Relaxed crystal structures

Sr3CaMn2O8 (P4mm), relaxed in r2SCAN+U:
{"group": "P4mm", "cell": {"a": 3.766, "c": 12.336}, "sites": [["Sr", "1a", 0, 0, 0], ["Sr", "1a", 0, 0, 0.2919], ["Sr", "1b", 0.5, 0.5, 0.5062], ["Ca", "1b", 0.5, 0.5, 0.7917], ["Mn", "1a", 0, 0, 0.6535], ["Mn", "1b", 0.5, 0.5, 0.1448], ["O", "1a", 0, 0, 0.4951], ["O", "1a", 0, 0, 0.8066], ["O", "1b", 0.5, 0.5, 0.3029], ["O", "1b", 0.5, 0.5, 0.9854], ["O", "2c", 0.5, 0, 0.1457], ["O", "2c", 0.5, 0, 0.6556]]}

Ca2Mn5O8 (I4/mmm), relaxed in r2SCAN+U:
{"group": "I4/mmm", "cell": {"a": 6.35, "c": 9.03}, "sites": [["Ca", "4c", 0, 0.5, 0], ["Mn", "8f", 0.25, 0.25, 0.25], ["Mn", "2a", 0, 0, 0], ["O", "4d", 0, 0.5, 0.25], ["O", "4e", 0, 0, 0.2175], ["O", "8h", 0.215, 0.215, 0]]}
